Relaxed point defects in RhGeTe (Pbca)

Each is one defect in a periodic cell, named by the atoms that it adds and removes. Nearby atoms may have rearranged, and its site needn't be the most stable one. Unless it was free, the lattice is the bulk crystal's, which may come from another functional.

Ge in place of one Te atom (Ge65Rh64Te63, charge -2), relaxed in r2SCAN:
192
Lattice="-12.7806 0 11.6115 -12.7806 0 -11.6115 0 -12.846 11.6115" pbc="T T T"
Te -12.044 -0.01 -7.819
Rh -12.806 -2.488 -7.088
Ge -14.984 -1.486 -6.616
Ge -10.573 -4.933 -4.99
Ge -18.176 -1.72 -4.996
Ge -11.794 -1.717 -4.992
Rh -12.755 -3.938 -4.521
Rh -15.995 -0.725 -4.523
Rh -9.611 -0.725 -4.519
Te -13.521 -6.411 -3.785
Te -15.228 -3.198 -3.785
Te -8.842 -3.196 -3.784
Te -12.034 -9.621 -2.017
Te -16.721 -6.41 -2.018
Te -10.327 -6.407 -2.017
Te -18.428 -3.203 -2.016
Te -12.037 -3.195 -2.017
Te -5.644 -3.202 -2.018
Rh -12.802 -7.148 -1.279
Rh -15.951 -3.936 -1.28
Rh -9.561 -3.932 -1.281
Rh -19.189 -0.726 -1.282
Rh -12.806 -0.728 -1.276
Rh -6.412 -0.723 -1.281
Ge -14.983 -8.143 -0.808
Ge -13.766 -4.929 -0.811
Ge -7.374 -4.929 -0.814
Ge -21.371 -1.727 -0.81
Ge -14.978 -1.713 -0.801
Ge -8.607 -1.702 -0.813
Ge -10.576 -11.127 0.813
Ge -18.191 -7.921 0.816
Ge -11.795 -7.915 0.819
Ge -16.971 -4.704 0.809
Ge -10.579 -4.697 0.812
Ge -4.185 -4.707 0.807
Ge -24.575 -1.494 0.816
Ge -18.181 -1.49 0.813
Ge -11.795 -1.48 0.81
Ge -5.402 -1.491 0.811
Rh -12.756 -12.123 1.281
Rh -16.002 -8.91 1.282
Rh -9.61 -8.912 1.284
Rh -19.152 -5.701 1.285
Rh -12.757 -5.699 1.286
Rh -6.366 -5.701 1.282
Rh -22.392 -2.49 1.282
Rh -16.003 -2.492 1.286
Rh -9.613 -2.484 1.284
Rh -3.218 -2.489 1.284
Te -13.528 -9.65 2.023
Te -15.234 -6.437 2.024
Te -8.843 -6.437 2.02
Te -19.916 -3.226 2.019
Te -13.526 -3.223 2.019
Te -7.136 -3.223 2.017
Te -21.624 -0.015 2.027
Te -15.231 -0.013 2.012
Te -2.452 -0.014 2.022
Te -16.715 -9.647 3.791
Te -10.335 -9.646 3.795
Te -18.428 -6.439 3.789
Te -12.037 -6.442 3.794
Te -5.647 -6.437 3.787
Te -23.112 -3.226 3.788
Te -16.723 -3.226 3.791
Te -10.331 -3.225 3.787
Te -3.939 -3.223 3.788
Te -18.432 -0.01 3.788
Te -12.043 -0.011 3.78
Te -5.652 -0.014 3.789
Rh -15.954 -12.121 4.527
Rh -9.57 -12.119 4.534
Rh -19.195 -8.913 4.523
Rh -12.806 -8.906 4.524
Rh -6.416 -8.91 4.524
Rh -22.344 -5.699 4.528
Rh -15.954 -5.699 4.529
Rh -9.563 -5.699 4.523
Rh -3.171 -5.698 4.523
Rh -19.199 -2.486 4.525
Rh -12.806 -2.487 4.523
Rh -6.416 -2.489 4.524
Ge -13.781 -11.116 5.022
Ge -7.393 -11.121 5.005
Ge -21.38 -7.917 4.991
Ge -14.979 -7.915 5.004
Ge -8.6 -7.919 4.996
Ge -20.164 -4.702 4.998
Ge -13.771 -4.706 5
Ge -7.383 -4.703 4.998
Ge -0.986 -4.708 4.996
Ge -21.383 -1.487 4.998
Ge -14.988 -1.49 4.99
Ge -8.597 -1.487 4.986
Ge -4.189 -11.357 6.617
Ge -16.945 -11.343 6.632
Ge -10.585 -11.349 6.648
Ge -18.168 -8.151 6.617
Ge -24.566 -8.144 6.612
Ge -5.398 -8.146 6.619
Ge -16.964 -4.941 6.629
Ge -10.577 -4.944 6.623
Ge -4.181 -4.932 6.62
Ge -18.183 -1.72 6.618
Ge -11.787 -1.722 6.613
Ge -11.789 -8.194 6.686
Rh -19.144 -10.358 7.09
Rh -12.757 -10.368 7.115
Rh -6.369 -10.356 7.092
Rh -22.386 -7.15 7.09
Rh -15.991 -7.151 7.094
Rh -9.605 -7.149 7.085
Rh -3.215 -7.148 7.088
Rh -19.147 -3.938 7.09
Rh -12.755 -3.937 7.087
Rh -6.364 -3.938 7.09
Rh -16 -0.727 7.089
Rh -9.607 -0.724 7.085
Te -19.911 -12.831 7.826
Te -13.522 -12.822 7.837
Te -7.137 -12.829 7.83
Te -21.62 -9.626 7.825
Te -8.864 -9.617 7.841
Te -2.452 -9.623 7.825
Te -19.908 -6.413 7.827
Te -13.511 -6.418 7.828
Te -7.131 -6.413 7.826
Te -15.229 -3.203 7.826
Te -8.841 -3.201 7.823
Te -15.194 -9.62 7.852
Te -23.106 -12.836 9.591
Te -16.701 -12.833 9.6
Te -10.353 -12.794 9.591
Te -3.937 -12.834 9.596
Te -18.421 -9.621 9.591
Ge -12.018 -9.612 9.585
Te -5.643 -9.626 9.594
Te -16.696 -6.435 9.608
Te -10.335 -6.439 9.585
Te -12.037 -3.203 9.591
Rh -22.342 -10.361 10.33
Rh -15.945 -10.372 10.335
Rh -3.164 -10.358 10.329
Rh -9.603 -10.335 10.312
Rh -12.784 -7.168 10.307
Rh -6.414 -7.153 10.332
Rh -19.193 -7.149 10.332
Rh -15.946 -3.941 10.328
Rh -9.564 -3.942 10.326
Rh -12.801 -0.726 10.329
Ge -13.635 -11.238 10.706
Ge -20.152 -11.352 10.794
Ge -7.404 -11.357 10.799
Ge -0.986 -11.357 10.801
Ge -14.913 -8.206 10.79
Ge -8.6 -8.16 10.795
Ge -21.37 -8.148 10.804
Ge -13.766 -4.956 10.793
Ge -7.385 -4.942 10.799
Ge -14.98 -1.729 10.802
Ge -11.806 -7.954 12.349
Ge -16.96 -11.133 12.411
Ge -10.623 -11.098 12.37
Ge -4.191 -11.125 12.42
Ge -18.174 -7.917 12.421
Ge -10.583 -4.711 12.416
Rh -19.148 -12.123 12.892
Rh -12.769 -12.12 12.88
Rh -6.366 -12.127 12.89
Rh -15.993 -8.918 12.893
Rh -9.625 -8.906 12.89
Rh -12.755 -5.704 12.896
Te -8.859 -12.842 13.616
Te -13.524 -9.651 13.626
Te -7.145 -9.653 13.629
Te -19.914 -9.649 13.63
Te -15.228 -6.445 13.626
Te -8.851 -6.443 13.631
Te -13.524 -3.233 13.629
Te -16.718 -9.647 15.395
Te -10.335 -9.646 15.393
Te -12.036 -6.44 15.391
Rh -15.955 -12.123 16.136
Rh -9.567 -12.12 16.134
Rh -12.806 -8.91 16.136
Ge -13.773 -11.126 16.605
Ge -7.382 -11.128 16.608
Ge -14.988 -7.914 16.601
Ge -10.575 -11.355 18.227
Rh -12.757 -10.359 18.701
Te -13.524 -12.834 19.436
